Relaxed crystal structures

Li4TiO4 (P-43m), relaxed in r2SCAN:
{"group": "P-43m", "cell": {"a": 4.397}, "sites": [["Li", "1a", 0, 0, 0], ["Li", "3d", 0.5, 0, 0], ["Ti", "1b", 0.5, 0.5, 0.5], ["O", "4e", 0.257, 0.257, 0.257]]}

Li5YO4 (Pmmn), relaxed in r2SCAN:
{"group": "Pmmn", "origin": 2, "cell": {"a": 7.537, "b": 6.454, "c": 4.696}, "sites": [["Li", "8g", 0.9298, 1.0042, 0.2668], ["Li", "2b", 0.25, 0.75, 0.2261], ["Y", "2a", 0.25, 0.25, 0.2687], ["O", "4e", 0.25, 0.9928, 1.0032], ["O", "4f", 1.0023, 0.25, 0.504]]}

Li2ZnO2 (I-42d), relaxed in r2SCAN:
{"group": "I-42d", "cell": {"a": 4.953, "c": 8.362}, "sites": [["Li", "8c", 0, 0, 0.3114], ["Zn", "4a", 0, 0, 0], ["O", "8d", 0.2202, 0.25, 0.125]]}

Li2ZnO2 (P222), relaxed in r2SCAN:
{"group": "P222", "cell": {"a": 4.665, "b": 4.618, "c": 4.616}, "sites": [["Zn", "1a", 0, 0, 0], ["Zn", "1f", 0.5, 0, 0.5], ["Li", "1b", 0.5, 0, 0], ["Li", "1e", 0.5, 0.5, 0], ["Li", "1g", 0, 0.5, 0.5], ["Li", "1h", 0.5, 0.5, 0.5], ["O", "4u", 0.2714, 0.2467, 0.2429]]}

Li2MgO2 (Fdd2), relaxed in r2SCAN:
{"group": "Fdd2", "cell": {"a": 6.73, "b": 6.726, "c": 8.725}, "sites": [["Mg", "8a", 0, 0, 0.015], ["Li", "8a", 0, 0, 0.4598], ["Li", "8a", 0, 0, 0.7237], ["O", "16b", 0.2608, 0.0248, 0.1135]]}
